Relaxed structures: Fm-3m VN(100) on I4/mmm Ba2SnO4(001)

2 cells of VN(100) on 1 of Ba2SnO4(001), with [010] along [010]; the film is strained by +1.1% and +1.1% in the plane and −0.4% along its normal. The learned potential PET-MAD placed the film on the substrate, for up to three pairs of terminations. DFT then relaxed up to 6 Å on each side of the interface, with the rest of the substrate held and the rest of the film rigid, and the same atoms of each slab alone.

The interface (6 Ba, 12 N, 12 O, 3 Sn and 12 V atoms), relaxed in r2SCAN+rVV10:
45
Lattice="4.1438 0 0 0 4.1438 0 0 0 43.2" pbc="T T F"
O 4.139 0.004 6.65
Ba 2.072 2.072 6.747
O 2.069 0.001 8.691
Sn 4.14 0.001 8.689
O 4.142 2.074 8.692
Ba 2.067 2.071 10.634
O 4.143 0.005 10.758
O 2.072 2.072 13.254
Ba 0 0 13.379
O 2.072 0 15.325
O 0 2.072 15.325
Sn 2.072 2.072 15.325
Ba 0 0 17.272
O 2.072 2.072 17.396
O 0.001 4.142 19.907
Ba 2.072 2.072 20.018
Sn 4.141 0.002 21.983
O 0.002 2.071 21.958
O 2.072 4.142 21.958
Ba 2.034 2.109 23.86
O 0.031 4.113 24.049
N 0.166 1.942 26.355
N 2.201 3.977 26.353
V 0.059 4.084 26.427
V 2.302 1.84 26.713
V 0.03 1.846 28.43
N 0.181 3.961 28.429
V 2.296 4.113 28.428
N 2.127 2.017 28.549
V 2.297 1.846 30.548
N 0.168 1.995 30.486
N 2.148 3.976 30.485
V 0.03 4.114 30.507
V 0.127 1.941 32.505
N 2.199 1.941 32.505
N 0.127 4.013 32.505
V 2.199 4.013 32.505
N 0.137 1.94 34.532
N 2.209 4.012 34.532
V 2.208 1.939 34.626
V 0.136 4.011 34.626
V 0.128 1.941 36.426
V 2.199 4.013 36.426
N 2.204 1.943 36.662
N 0.132 4.015 36.662

The slab of I4/mmm Ba2SnO4(001) alone (6 Ba, 12 O and 3 Sn atoms), relaxed in r2SCAN+rVV10:
21
Lattice="4.1438 0 0 0 4.1438 0 0 0 30.72" pbc="T T F"
O 4.139 0.004 6.684
Ba 2.072 2.072 6.781
O 2.069 0.001 8.726
Sn 4.14 0.001 8.723
O 4.142 2.074 8.726
Ba 2.067 2.071 10.668
O 4.143 0.005 10.792
O 2.072 2.072 13.289
Ba 0 0 13.413
O 2.072 0 15.359
O 0 2.072 15.359
Sn 2.072 2.072 15.359
Ba 0 0 17.306
O 2.072 2.072 17.43
O 0.004 4.142 19.932
Ba 2.074 2.07 20.049
O 0.003 2.07 21.999
Sn 0.003 4.142 22.003
O 2.075 4.142 21.999
Ba 2.072 2.071 23.929
O 0.006 4.142 24.043

The strained slab of Fm-3m VN(100) alone (12 N and 12 V atoms), relaxed in r2SCAN+rVV10:
24
Lattice="4.1438 0 0 0 4.1438 0 0 0 24" pbc="T T F"
N 0.068 2.022 6.844
N 2.123 4.095 6.851
V 2.181 2.006 7.096
V 0.007 4.139 7.102
V 2.254 0.034 8.946
V 4.09 1.876 8.928
N 2.063 2.072 8.981
N 0.137 3.993 8.978
N 0.101 1.986 10.985
V 2.225 2.108 11.045
V 4.101 4.036 11.014
N 2.077 4.135 10.989
V 0.051 2.004 13.008
N 2.122 2.004 13.008
N 0.051 4.075 13.008
V 2.122 4.075 13.008
N 0.06 2.003 15.035
N 2.132 4.075 15.035
V 2.131 2.002 15.129
V 0.059 4.074 15.129
V 0.051 2.004 16.93
V 2.123 4.076 16.93
N 2.127 2.005 17.165
N 0.055 4.077 17.165
